Relaxed surfaces of Zr2NiFe3 (R-3m)

Miller indices refer to the conventional cell with roughly a = 5.0 Å, c = 12.4 Å. A slab's termination, or an adsorbate's site, needn't be the most stable one. Unless it was free, the lattice is the bulk crystal's, which may come from another functional.

A (0001) slab (24 Fe, 8 Ni and 16 Zr atoms, net moment 0.9 μB), relaxed in r2SCAN with the first 22 atoms held:
48
Lattice="4.9322 0 0 0 8.5428 0 0 0 31.5277" pbc="T T F"
Ni 0 2.848 12.156
Ni 2.466 7.119 12.156
Zr 0 0 12.68
Zr 2.466 4.271 12.68
Fe 2.466 0 14.222
Fe 1.233 2.136 14.222
Fe 3.699 2.136 14.222
Fe 0 4.271 14.222
Fe 1.233 6.407 14.222
Fe 3.699 6.407 14.222
Zr 0 0 15.764
Zr 2.466 4.271 15.764
Ni 2.466 1.424 16.288
Ni 0 5.695 16.288
Zr 0 2.848 16.812
Zr 2.466 7.119 16.812
Fe 1.233 0.712 18.354
Fe 3.699 0.712 18.354
Fe 2.466 2.848 18.354
Fe 1.233 4.983 18.354
Fe 3.699 4.983 18.354
Fe 0 7.119 18.354
Zr 2.466 7.228 7.697
Ni 2.466 4.506 8.117
Ni 0 8.317 8.084
Zr 2.466 1.748 8.487
Zr 0 5.428 8.532
Fe 0 1.421 10.01
Fe 1.233 3.56 10.106
Fe 3.699 3.56 10.106
Fe 2.466 5.733 10.129
Fe 1.246 7.84 10.075
Fe 3.686 7.84 10.075
Zr 2.466 1.44 11.597
Zr 0 5.687 11.624
Zr 0 2.778 19.902
Zr 2.466 7.18 19.876
Ni 2.466 4.269 20.381
Ni 0 8.539 20.421
Zr 0 5.669 20.846
Zr 2.466 1.433 21.173
Fe 2.466 5.688 22.445
Fe 1.191 3.597 22.454
Fe 3.741 3.597 22.454
Fe 1.204 7.753 22.457
Fe 3.728 7.753 22.457
Fe 0 1.426 22.579
Zr 0 5.673 23.858

A (0001) slab (12 Fe, 4 Ni and 8 Zr atoms, net moment 0.7 μB), relaxed in r2SCAN with the first 10 atoms held:
24
Lattice="4.9322 0 0 -2.4661 4.2714 0 0 0 31.0038" pbc="T T F"
Zr 0 0 12.156
Fe 2.466 0 13.698
Fe -1.233 2.136 13.698
Fe 1.233 2.136 13.698
Zr 0 0 15.24
Ni 2.466 1.424 15.764
Zr 0 2.848 16.288
Fe 1.233 0.712 17.83
Fe 3.699 0.712 17.83
Fe 2.466 2.848 17.83
Ni 0 0 7.703
Zr 2.466 1.424 8.026
Fe 0 1.443 9.567
Fe -1.217 3.55 9.567
Fe 1.217 3.55 9.567
Zr 2.466 1.424 11.102
Ni 0 2.848 11.66
Zr 0 2.848 19.376
Ni 0 0 19.883
Zr 2.466 1.424 20.393
Fe 0 1.431 21.988
Fe -1.227 3.556 21.988
Fe 1.227 3.556 21.988
Zr 2.466 1.424 23.337

A (10-11) slab (18 Fe, 6 Ni and 12 Zr atoms), relaxed in r2SCAN with the first 12 atoms held:
36
Lattice="4.9322 0 0 0 8.7407 0 0 0 25.5983" pbc="T T F"
Zr 0 1.36 11.538
Zr 2.466 5.73 11.538
Fe 0 4.273 12.041
Fe 2.466 8.643 12.041
Zr 2.466 2.815 12.543
Zr 0 7.185 12.543
Fe 1.233 0.598 14.06
Fe 3.699 0.598 14.06
Ni 0 2.783 14.06
Fe 1.233 4.968 14.06
Fe 3.699 4.968 14.06
Ni 2.466 7.154 14.06
Zr 0 4.274 7.564
Zr 2.466 8.645 7.564
Fe 2.466 2.899 8.01
Fe 0 7.269 8.01
Zr 0 1.405 8.564
Zr 2.466 5.775 8.564
Ni 2.466 1.375 10.001
Fe 1.229 3.572 10.018
Fe 3.703 3.572 10.018
Ni 0 5.746 10.001
Fe 1.237 7.942 10.018
Fe 3.695 7.942 10.018
Zr 2.466 2.749 15.551
Zr 0 7.119 15.551
Fe 0 1.324 16.068
Fe 2.466 5.694 16.068
Zr 0 4.201 16.714
Zr 2.466 8.571 16.714
Ni 2.466 4.097 17.924
Ni 0 8.467 17.924
Fe 1.235 1.979 18.035
Fe 3.697 1.979 18.035
Fe 1.231 6.349 18.035
Fe 3.701 6.349 18.035

A (11-20) slab (30 Fe, 10 Ni and 20 Zr atoms), relaxed in r2SCAN with the first 24 atoms held:
60
Lattice="8.5428 0 0 -2.8476 8.2639 0 0 0 26.0975" pbc="T T F"
Ni 0 0 11.199
Zr 5.695 0.524 11.199
Fe 1.424 2.066 11.199
Zr 5.695 3.608 11.199
Ni 2.848 4.132 11.199
Zr 0 4.656 11.199
Fe 4.271 6.198 11.199
Zr 0 7.74 11.199
Fe -0.712 2.066 12.432
Fe 3.56 2.066 12.432
Fe -2.136 6.198 12.432
Fe 2.136 6.198 12.432
Ni 4.271 0 13.665
Zr 1.424 0.524 13.665
Fe 5.695 2.066 13.665
Zr 1.424 3.608 13.665
Ni -1.424 4.132 13.665
Zr 4.271 4.656 13.665
Fe 0 6.198 13.665
Zr 4.271 7.74 13.665
Fe -0.712 2.066 14.898
Fe 3.56 2.066 14.898
Fe -2.136 6.198 14.898
Fe 2.136 6.198 14.898
Fe 3.554 2.034 7.609
Fe -0.706 2.098 7.609
Fe 2.142 6.23 7.609
Fe 6.401 6.166 7.609
Zr 1.459 0.483 8.7
Zr 1.388 3.649 8.7
Zr 4.307 4.615 8.7
Zr 4.236 7.781 8.7
Ni 4.271 0 8.782
Fe 5.695 2.066 8.81
Ni -1.424 4.132 8.782
Fe 0 6.198 8.81
Fe -0.692 2.055 9.953
Fe 3.539 2.077 9.953
Fe 2.156 6.187 9.953
Fe 6.387 6.209 9.953
Ni 0 0 16.138
Zr 5.709 0.525 16.11
Zr 5.682 3.607 16.11
Ni 2.848 4.132 16.138
Zr 0.014 4.657 16.11
Zr -0.014 7.739 16.11
Fe 1.424 2.066 16.16
Fe 4.271 6.198 16.16
Fe -0.684 2.012 17.418
Fe 3.531 2.12 17.418
Fe 2.164 6.144 17.418
Fe 6.379 6.251 17.418
Ni 4.271 0 18.32
Ni -1.424 4.132 18.32
Zr 1.491 0.561 18.519
Fe 5.695 2.066 18.534
Zr 1.356 3.571 18.519
Zr 4.339 4.693 18.519
Fe 0 6.198 18.534
Zr 4.204 7.703 18.519

A (01-15) slab (30 Fe, 10 Ni and 20 Zr atoms), relaxed in r2SCAN:
60
Lattice="4.9322 0 0 0 16.4625 0 0 0 25.7209" pbc="T T F"
Fe 2.466 13.358 7.605
Zr 0 0.622 8.31
Zr 2.466 9.004 8.297
Fe 1.221 3.216 8.622
Fe 3.711 3.216 8.622
Ni 2.466 15.491 8.646
Ni 0 7.316 8.677
Fe 1.277 11.51 8.66
Fe 3.656 11.51 8.66
Zr 2.466 5.924 8.844
Zr 0 14.066 8.857
Fe 2.466 1.382 9.6
Fe 0 9.652 9.623
Zr 0 5.168 10.457
Zr 2.466 13.407 10.492
Ni 2.466 3.694 10.703
Fe 1.252 7.816 10.687
Fe 3.681 7.816 10.687
Fe 1.223 16.032 10.7
Fe 3.709 16.032 10.7
Ni 0 11.922 10.772
Zr 0 2.156 10.978
Zr 2.466 10.41 11.039
Fe 2.466 5.97 11.737
Fe 0 14.194 11.796
Zr 2.466 1.481 12.585
Zr 0 9.717 12.629
Fe 1.234 4.116 12.825
Fe 3.699 4.116 12.825
Ni 0 0 12.86
Ni 2.466 8.231 12.86
Fe 1.234 12.347 12.896
Fe 3.699 12.347 12.896
Zr 0 6.745 13.092
Zr 2.466 14.982 13.136
Fe 0 2.268 13.924
Fe 2.466 10.492 13.983
Zr 2.466 6.053 14.681
Zr 0 14.307 14.743
Ni 0 4.541 14.949
Fe 1.223 0.43 15.021
Fe 3.709 0.43 15.021
Fe 1.252 8.647 15.034
Fe 3.681 8.647 15.034
Ni 2.466 12.768 15.017
Zr 2.466 3.055 15.229
Zr 0 11.294 15.264
Fe 0 6.81 16.098
Fe 2.466 15.081 16.121
Zr 0 2.396 16.864
Zr 2.466 10.538 16.876
Ni 0 9.146 17.044
Ni 2.466 0.971 17.074
Fe 1.277 4.953 17.061
Fe 3.656 4.953 17.061
Fe 1.221 13.247 17.098
Fe 3.711 13.247 17.098
Zr 2.466 7.458 17.425
Zr 0 15.841 17.411
Fe 2.466 3.104 18.116

A (01-12) slab (18 Fe, 6 Ni and 12 Zr atoms), relaxed in r2SCAN with the first 12 atoms held:
36
Lattice="4.9322 0 0 0 10.0363 0 0 0 24.6678" pbc="T T F"
Fe 1.233 3.721 11.017
Fe 3.699 3.721 11.017
Fe 1.233 8.739 11.017
Fe 3.699 8.739 11.017
Zr 2.466 1.239 11.901
Zr 2.466 6.257 11.901
Ni 0 0 12.776
Fe 0 2.509 12.776
Ni 0 5.018 12.776
Fe 0 7.527 12.776
Zr 2.466 3.779 13.651
Zr 2.466 8.797 13.651
Fe 1.169 1.084 7.635
Fe 3.764 1.084 7.635
Fe 1.169 6.102 7.635
Fe 3.764 6.102 7.635
Zr 0 3.633 8.349
Zr 0 8.651 8.349
Ni 2.466 2.424 9.28
Fe 2.466 4.922 9.263
Ni 2.466 7.442 9.28
Fe 2.466 9.94 9.263
Zr 0 1.168 10.161
Zr 0 6.187 10.161
Fe 1.229 1.297 14.54
Fe 3.704 1.297 14.54
Fe 1.229 6.315 14.54
Fe 3.704 6.315 14.54
Zr 0 3.872 15.396
Zr 0 8.89 15.396
Ni 2.466 2.558 16.231
Ni 2.466 7.576 16.231
Fe 2.466 5.016 16.304
Fe 2.466 10.034 16.304
Zr 0 1.41 17.018
Zr 0 6.428 17.018

A (02-21) slab (36 Fe, 12 Ni and 24 Zr atoms), relaxed in r2SCAN:
72
Lattice="4.9322 0 0 0 16.7712 0 0 0 27.6282" pbc="T T F"
Ni 2.466 3.8 7.878
Zr 0 16.753 8.334
Zr 2.466 8.415 8.37
Fe 2.466 1.491 8.569
Fe 1.247 5.786 8.613
Fe 3.685 5.786 8.613
Fe 0 10.018 8.648
Zr 0 3.067 8.717
Fe 1.216 14.102 8.666
Fe 3.716 14.102 8.666
Zr 2.466 11.457 8.791
Ni 0 7.703 9.541
Ni 2.466 16.041 9.558
Zr 2.466 3.832 10.416
Zr 0 12.23 10.424
Fe 1.218 1.179 10.617
Fe 3.714 1.179 10.617
Fe 1.246 9.579 10.648
Fe 3.686 9.579 10.648
Fe 0 5.39 10.663
Fe 2.466 13.763 10.694
Zr 0 15.287 10.948
Zr 2.466 6.894 10.956
Ni 0 3.102 11.665
Ni 2.466 11.489 11.691
Zr 0 7.7 12.498
Zr 2.466 16.083 12.489
Fe 0 0.835 12.734
Fe 1.23 5.014 12.769
Fe 3.703 5.014 12.769
Fe 2.466 9.217 12.755
Fe 1.234 13.399 12.788
Fe 3.698 13.399 12.788
Zr 2.466 2.341 13.025
Zr 0 10.729 13.043
Ni 2.466 6.935 13.814
Ni 0 15.321 13.814
Zr 0 3.141 14.585
Zr 2.466 11.529 14.603
Fe 1.234 0.471 14.84
Fe 3.698 0.471 14.84
Fe 2.466 4.654 14.873
Fe 1.23 8.856 14.86
Fe 3.703 8.856 14.86
Fe 0 13.035 14.894
Zr 0 6.17 15.131
Zr 2.466 14.558 15.139
Ni 2.466 2.381 15.937
Ni 0 10.768 15.963
Zr 2.466 6.976 16.672
Zr 0 15.355 16.68
Fe 2.466 0.107 16.934
Fe 1.246 4.292 16.98
Fe 3.686 4.292 16.98
Fe 0 8.48 16.965
Fe 1.218 12.692 17.011
Fe 3.714 12.692 17.011
Zr 0 1.64 17.204
Zr 2.466 10.038 17.212
Ni 0 6.167 18.087
Ni 2.466 14.601 18.069
Zr 2.466 2.413 18.837
Zr 0 10.804 18.911
Fe 0 3.852 18.98
Fe 1.247 8.084 19.015
Fe 3.685 8.084 19.015
Fe 1.216 16.54 18.961
Fe 3.716 16.54 18.961
Fe 2.466 12.38 19.059
Zr 2.466 5.455 19.259
Zr 0 13.888 19.294
Ni 2.466 10.071 19.749

A (11-23) slab (30 Fe, 10 Ni and 20 Zr atoms), relaxed in r2SCAN:
60
Lattice="8.5428 0 0 -2.8476 9.6238 0 0 0 25.5881" pbc="T T F"
Fe 4.356 7.848 7.646
Zr -0.152 9.277 8.3
Zr 1.42 4.422 8.357
Fe -0.695 2.358 8.605
Fe 3.568 2.393 8.559
Fe -2.073 7.182 8.613
Fe 2.191 7.216 8.568
Ni 5.719 9.54 8.724
Zr 5.661 0.402 8.833
Ni -1.3 4.702 8.791
Zr 4.357 5.289 8.754
Fe 1.443 1.782 9.604
Fe 0.043 6.602 9.62
Zr 5.68 3.093 10.395
Zr 4.286 7.908 10.428
Fe 3.548 1.14 10.644
Ni 2.847 3.572 10.639
Fe 2.15 5.944 10.648
Fe 7.819 1.162 10.674
Fe 6.415 5.968 10.701
Ni 1.409 8.378 10.651
Zr 0.008 3.971 10.991
Zr -1.387 8.791 10.995
Fe 5.687 0.52 11.708
Fe 4.273 5.319 11.699
Zr 1.436 1.827 12.548
Zr 0.019 6.628 12.563
Ni 7.119 2.284 12.794
Fe 2.138 4.684 12.789
Fe 6.408 4.684 12.798
Ni 5.695 7.096 12.794
Fe 0.71 9.508 12.799
Fe 4.982 9.509 12.79
Zr 4.259 2.742 13.04
Zr 2.829 7.564 13.025
Fe 0.008 4.049 13.88
Fe -1.425 8.873 13.889
Zr 5.687 0.597 14.597
Zr 4.235 5.401 14.593
Ni 2.848 0.997 14.95
Fe 2.147 3.429 14.944
Fe 6.419 3.407 14.914
Ni 1.438 5.814 14.937
Fe 0.697 8.248 14.94
Fe 4.975 8.224 14.887
Zr 0.016 1.475 15.193
Zr -1.438 6.284 15.16
Fe 4.252 2.786 15.984
Fe 2.805 7.59 15.968
Zr 0.034 4.166 16.755
Zr -1.509 8.903 16.834
Ni 4.148 9.49 16.797
Ni 5.672 4.652 16.864
Fe 2.127 2.176 17.029
Fe 6.391 2.21 16.983
Fe 0.657 6.976 17.02
Fe 4.921 7.01 16.975
Zr 4.275 0.146 17.231
Zr 3 4.915 17.288
Fe -1.509 6.345 17.942

A (10-17) slab (42 Fe, 14 Ni and 28 Zr atoms), relaxed in r2SCAN:
84
Lattice="4.9322 0 0 0 21.5784 0 0 0 26.4508" pbc="T T F"
Fe 2.466 19.279 7.614
Zr 2.466 2.397 7.927
Zr 0 13.213 7.87
Fe 1.238 10.517 8.402
Fe 3.694 10.517 8.402
Fe 1.252 21.292 8.391
Fe 3.681 21.292 8.391
Ni 2.466 5.102 8.486
Ni 0 15.929 8.452
Zr 0 18.68 8.888
Zr 2.466 7.843 8.961
Fe 2.466 12.448 9.118
Fe 0 1.599 9.197
Zr 0 5.825 9.224
Zr 2.466 16.766 9.223
Ni 0 8.867 9.807
Fe 1.232 3.527 10.039
Fe 3.701 3.527 10.039
Fe 1.231 14.36 9.974
Fe 3.702 14.36 9.974
Ni 2.466 19.764 9.983
Zr 0 11.823 10.57
Zr 2.466 1.035 10.662
Fe 2.466 5.511 10.803
Fe 0 16.348 10.78
Zr 2.466 10.073 10.924
Zr 0 20.864 10.999
Fe 1.227 7.47 11.502
Fe 3.705 7.47 11.502
Ni 2.466 12.903 11.602
Fe 1.234 18.288 11.556
Fe 3.698 18.288 11.556
Ni 0 2.098 11.698
Zr 0 4.924 12.212
Zr 2.466 15.744 12.171
Fe 0 9.455 12.315
Fe 2.466 20.255 12.424
Zr 0 14.039 12.641
Zr 2.466 3.241 12.716
Ni 2.466 6.042 13.225
Fe 1.231 11.435 13.174
Fe 3.701 11.435 13.174
Ni 0 16.831 13.225
Fe 1.231 0.648 13.277
Fe 3.701 0.648 13.277
Zr 2.466 8.842 13.734
Zr 0 19.623 13.81
Fe 2.466 13.407 14.026
Fe 0 2.628 14.135
Zr 0 7.159 14.239
Zr 2.466 17.917 14.28
Ni 0 9.985 14.752
Ni 2.466 20.759 14.849
Fe 1.227 4.613 14.948
Fe 3.705 4.613 14.948
Fe 1.234 15.374 14.895
Fe 3.698 15.374 14.895
Zr 2.466 2.01 15.526
Zr 0 12.797 15.451
Fe 2.466 6.572 15.647
Fe 0 17.313 15.671
Zr 2.466 11.048 15.788
Zr 0 0.26 15.881
Fe 1.232 8.556 16.411
Fe 3.701 8.556 16.411
Ni 2.466 13.897 16.468
Fe 1.23 19.302 16.477
Fe 3.702 19.302 16.477
Ni 0 3.216 16.643
Zr 0 6.258 17.226
Zr 2.466 16.896 17.228
Fe 0 10.484 17.253
Fe 2.466 21.214 17.332
Zr 2.466 4.24 17.489
Zr 0 14.982 17.562
Fe 1.238 1.566 18.048
Fe 3.694 1.566 18.048
Ni 2.466 6.98 17.964
Ni 0 17.732 17.998
Fe 1.251 12.369 18.06
Fe 3.681 12.369 18.06
Zr 2.466 9.685 18.523
Zr 0 20.448 18.58
Fe 2.466 14.382 18.836

A (10-14) slab (30 Fe, 10 Ni and 20 Zr atoms), relaxed in r2SCAN with the first 24 atoms held:
60
Lattice="4.9322 0 0 0 14.0724 0 0 0 26.2935" pbc="T T F"
Ni 2.466 3.336 11.269
Fe 0 6.854 11.269
Ni 2.466 10.372 11.269
Fe 0 13.89 11.269
Fe 1.233 1.546 12.523
Fe 3.699 1.546 12.523
Zr 0 4.181 12.529
Zr 2.466 5.948 12.517
Fe 1.233 8.583 12.523
Fe 3.699 8.583 12.523
Zr 0 11.217 12.529
Zr 2.466 12.985 12.517
Fe 2.466 3.275 13.777
Ni 0 6.793 13.777
Fe 2.466 10.311 13.777
Ni 0 13.829 13.777
Zr 2.466 0.602 15.037
Zr 0 2.37 15.025
Fe 1.233 5.004 15.031
Fe 3.699 5.004 15.031
Zr 2.466 7.638 15.037
Zr 0 9.406 15.025
Fe 1.233 12.04 15.031
Fe 3.699 12.04 15.031
Zr 0 4.15 7.532
Zr 0 11.186 7.532
Fe 1.242 1.635 7.647
Fe 3.69 1.635 7.647
Fe 1.242 8.671 7.647
Fe 3.69 8.671 7.647
Zr 2.466 6.114 7.653
Zr 2.466 13.15 7.653
Fe 2.466 3.453 8.689
Ni 0 6.829 8.68
Fe 2.466 10.49 8.689
Ni 0 13.865 8.68
Zr 0 2.48 10.036
Fe 1.23 5.113 10.005
Fe 3.702 5.113 10.005
Zr 0 9.516 10.036
Fe 1.23 12.149 10.005
Fe 3.702 12.149 10.005
Zr 2.466 0.747 10.063
Zr 2.466 7.783 10.063
Ni 2.466 3.216 16.24
Ni 2.466 10.252 16.24
Fe 0 6.731 16.253
Fe 0 13.767 16.253
Fe 1.239 1.427 17.528
Fe 3.694 1.427 17.528
Fe 1.239 8.463 17.528
Fe 3.694 8.463 17.528
Zr 0 4.012 17.561
Zr 2.466 5.874 17.583
Zr 0 11.048 17.561
Zr 2.466 12.91 17.583
Ni 0 6.537 18.605
Ni 0 13.573 18.605
Fe 2.466 3.175 18.708
Fe 2.466 10.211 18.708

A (21-31) slab (42 Fe, 14 Ni and 28 Zr atoms), relaxed in r2SCAN:
84
Lattice="10.0363 0 0 2.7647 10.8356 0 0 0 26.2065" pbc="T T F"
Fe 6.327 2.106 7.633
Zr 6.442 6.546 7.889
Zr 11.326 6.754 7.948
Fe 10.106 4.049 8.344
Fe 6.595 9.507 8.342
Fe 5.068 4.069 8.403
Fe 11.6 9.541 8.356
Ni 7.591 4.049 8.474
Ni 2.527 4.161 8.58
Zr 3.752 1.482 8.826
Zr 8.784 1.402 8.936
Fe 3.916 6.035 9.134
Fe 8.92 5.982 9.143
Zr 4.074 10.359 9.183
Zr 9.042 10.431 9.194
Fe 1.273 2.489 9.863
Fe 6.292 2.512 9.913
Fe 2.706 7.995 9.881
Ni 5.235 7.963 9.882
Fe 7.733 7.963 9.855
Ni 10.225 7.985 9.911
Zr 6.38 5.383 10.586
Zr 11.388 5.38 10.564
Fe 6.5 9.978 10.66
Fe 11.507 9.971 10.69
Zr 3.835 3.665 10.937
Zr 8.842 3.652 10.918
Fe 2.49 1.106 11.439
Ni 4.997 1.102 11.465
Fe 7.508 1.094 11.49
Ni 10.025 1.099 11.47
Fe 3.892 6.557 11.53
Fe 8.912 6.556 11.524
Zr 3.943 9.422 12.081
Zr 8.959 9.421 12.087
Fe 1.305 3.083 12.311
Fe 6.322 3.087 12.321
Zr 6.412 7.721 12.498
Zr 11.438 7.717 12.488
Ni 2.594 5.109 13.103
Fe 5.105 5.117 13.114
Ni 7.613 5.109 13.103
Fe 10.121 5.1 13.092
Fe 6.477 10.529 13.09
Fe 11.512 10.524 13.116
Zr 3.787 2.501 13.718
Zr 8.813 2.496 13.709
Fe 3.884 7.134 13.896
Fe 8.903 7.131 13.886
Zr 1.246 0.795 14.125
Zr 6.265 0.797 14.12
Fe 1.297 3.661 14.676
Fe 6.314 3.662 14.683
Ni 5.199 9.118 14.737
Fe 7.717 9.123 14.717
Ni 10.228 9.115 14.741
Fe 2.698 9.111 14.767
Zr 6.383 6.565 15.288
Zr 11.39 6.553 15.27
Fe 3.718 0.246 15.516
Fe 8.725 0.239 15.547
Zr 3.837 4.837 15.642
Zr 8.845 4.834 15.62
Fe 2.483 2.223 16.325
Ni 5 2.232 16.297
Ni 9.99 2.254 16.324
Fe 3.915 7.727 16.343
Fe 8.933 7.705 16.294
Fe 7.493 2.254 16.351
Zr 8.949 10.621 17.012
Zr 3.88 10.694 17.023
Fe 1.272 4.182 17.071
Fe 6.304 4.235 17.064
Zr 6.441 8.815 17.27
Zr 11.474 8.734 17.382
Ni 2.662 6.056 17.627
Ni 7.635 6.167 17.732
Fe 10.158 6.149 17.804
Fe 3.626 0.677 17.85
Fe 8.63 0.71 17.864
Fe 5.12 6.168 17.862
Zr 3.895 3.467 18.259
Zr 8.783 3.67 18.317
Fe 8.897 8.111 18.574

A (20-25) slab (48 Fe, 16 Ni and 32 Zr atoms), relaxed in r2SCAN:
96
Lattice="4.9322 0 0 0 21.8149 0 0 0 27.9447" pbc="T T F"
Ni 2.466 4.118 7.727
Zr 0 10.19 7.909
Zr 2.466 21.169 7.912
Fe 1.251 1.958 8.405
Fe 3.681 1.958 8.405
Fe 0 7.425 8.361
Fe 1.221 12.858 8.424
Fe 3.711 12.858 8.424
Fe 2.466 18.343 8.395
Zr 0 4.52 8.855
Zr 2.466 15.469 8.891
Ni 2.466 10.895 9.134
Ni 0 0.009 9.152
Zr 2.466 6.345 9.27
Zr 0 17.323 9.286
Fe 1.236 8.862 9.895
Fe 3.696 8.862 9.895
Fe 0 14.399 9.863
Fe 1.234 19.785 9.929
Fe 3.698 19.785 9.929
Fe 2.466 3.402 9.974
Zr 2.466 0.528 10.611
Zr 0 11.454 10.572
Ni 0 6.824 10.738
Ni 2.466 17.748 10.773
Zr 2.466 13.197 10.933
Zr 0 2.264 10.962
Fe 1.234 4.82 11.526
Fe 3.699 4.82 11.526
Fe 2.466 10.277 11.542
Fe 1.232 15.743 11.514
Fe 3.7 15.743 11.514
Fe 0 21.183 11.575
Zr 2.466 7.384 12.114
Zr 0 18.294 12.154
Ni 0 13.728 12.348
Ni 2.466 2.794 12.387
Zr 0 9.093 12.534
Zr 2.466 19.989 12.572
Fe 0 6.21 13.146
Fe 1.23 0.756 13.196
Fe 3.703 0.756 13.196
Fe 1.235 11.681 13.157
Fe 3.697 11.681 13.157
Fe 2.466 17.104 13.179
Zr 0 3.318 13.8
Zr 2.466 14.226 13.787
Ni 2.466 9.64 13.954
Ni 0 20.539 13.991
Zr 2.466 5.045 14.144
Zr 0 15.952 14.157
Fe 1.236 7.607 14.748
Fe 3.696 7.607 14.748
Fe 2.466 2.153 14.798
Fe 0 13.074 14.765
Fe 1.231 18.498 14.788
Fe 3.701 18.498 14.788
Zr 0 10.189 15.372
Zr 2.466 21.086 15.41
Ni 0 5.569 15.557
Ni 2.466 16.451 15.597
Zr 0 0.98 15.83
Zr 2.466 11.884 15.79
Fe 1.232 3.544 16.418
Fe 3.7 3.544 16.418
Fe 2.466 8.995 16.369
Fe 1.234 14.435 16.431
Fe 3.698 14.435 16.431
Fe 0 19.901 16.402
Zr 2.466 6.1 16.982
Zr 0 16.982 17.011
Ni 2.466 1.54 17.207
Ni 0 12.43 17.172
Zr 0 7.836 17.334
Zr 2.466 18.725 17.373
Fe 0 4.961 17.97
Fe 1.232 10.393 18.015
Fe 3.7 10.393 18.015
Fe 1.23 21.316 18.049
Fe 3.702 21.316 18.049
Fe 2.466 15.779 18.082
Zr 0 2.018 18.674
Zr 2.466 12.856 18.658
Ni 2.466 8.355 18.793
Ni 0 19.283 18.811
Zr 2.466 3.844 19.09
Zr 0 14.708 19.053
Fe 1.215 6.405 19.539
Fe 3.717 6.405 19.539
Fe 0 11.835 19.548
Fe 1.245 17.32 19.521
Fe 3.687 17.32 19.521
Fe 2.466 0.939 19.582
Zr 0 9.01 20.033
Zr 2.466 19.988 20.036
Ni 0 4.245 20.217

A (11-26) slab (42 Fe, 14 Ni and 28 Zr atoms), relaxed in r2SCAN:
84
Lattice="8.5428 0 0 -2.8476 12.8685 0 0 0 26.0857" pbc="T T F"
Zr 4.337 8.033 7.596
Fe 2.225 10.535 7.633
Fe -2.225 10.493 7.654
Zr 0.017 12.496 8.02
Fe 5.834 3.123 8.361
Fe -0.038 9.638 8.366
Ni 2.611 6.319 8.497
Ni -2.739 12.669 8.501
Zr 5.824 0.34 8.652
Zr -0.221 6.75 8.716
Fe 3.668 2.176 9.052
Fe 7.898 2.201 9.098
Fe 2.087 8.669 9.1
Fe 6.415 8.712 9.148
Zr 1.456 4.154 9.469
Zr 4.227 10.558 9.506
Ni 7.205 4.496 9.84
Fe 1.485 1.3 9.862
Ni 1.379 10.984 9.903
Zr 4.429 5.022 10.022
Fe 4.256 7.771 9.993
Zr -1.452 11.275 10.37
Fe 3.575 0.361 10.651
Fe 7.821 0.378 10.71
Fe 2.099 6.808 10.698
Fe 6.418 6.828 10.687
Zr 5.676 2.33 11.03
Zr 0 8.72 11.113
Ni 2.866 2.674 11.403
Fe 0.005 5.852 11.431
Fe 2.842 12.293 11.451
Ni 5.692 9.089 11.554
Zr 0.014 2.972 11.836
Zr 2.83 9.425 11.925
Fe 2.153 4.914 12.186
Fe 6.42 4.909 12.188
Fe 0.706 11.354 12.287
Fe 4.974 11.357 12.295
Zr 4.284 6.839 12.602
Zr 1.429 0.436 12.673
Ni 7.119 0.762 13.043
Fe 4.278 3.984 12.958
Ni 1.424 7.196 13.043
Fe -1.43 10.409 13.129
Zr 4.267 1.089 13.413
Zr -1.436 7.554 13.484
Fe 2.141 3.039 13.799
Fe 6.416 3.036 13.791
Fe 0.694 9.48 13.9
Fe 4.971 9.484 13.898
Zr 0.017 4.968 14.161
Zr 2.833 11.421 14.25
Ni 5.699 5.304 14.532
Fe 0.005 2.1 14.635
Fe 2.842 8.541 14.655
Ni -0.019 11.719 14.683
Zr 2.848 5.673 14.973
Zr 5.714 12.063 15.056
Fe 6.417 1.146 15.376
Fe 2.12 1.163 15.435
Fe 0.749 7.585 15.388
Fe 4.972 7.565 15.4
Zr 4.3 3.118 15.716
Fe -1.409 6.622 16.093
Zr -1.581 9.371 16.064
Fe 4.21 0.225 16.224
Ni 1.468 3.409 16.183
Ni 4.186 9.897 16.246
Zr 7.163 3.835 16.58
Zr 1.391 10.24 16.618
Fe 4.975 5.681 16.938
Fe 0.76 5.724 16.986
Fe -0.822 12.217 17.034
Fe 3.492 12.192 16.988
Zr -0.129 1.184 17.435
Zr 3.068 7.643 17.37
Ni 5.586 1.724 17.585
Ni 0.237 8.074 17.589
Fe 2.886 4.755 17.721
Fe 5.556 11.268 17.726
Zr 2.83 1.897 18.066
Fe 5.073 3.9 18.432
Fe 0.621 3.858 18.453
Zr 7.054 6.36 18.49
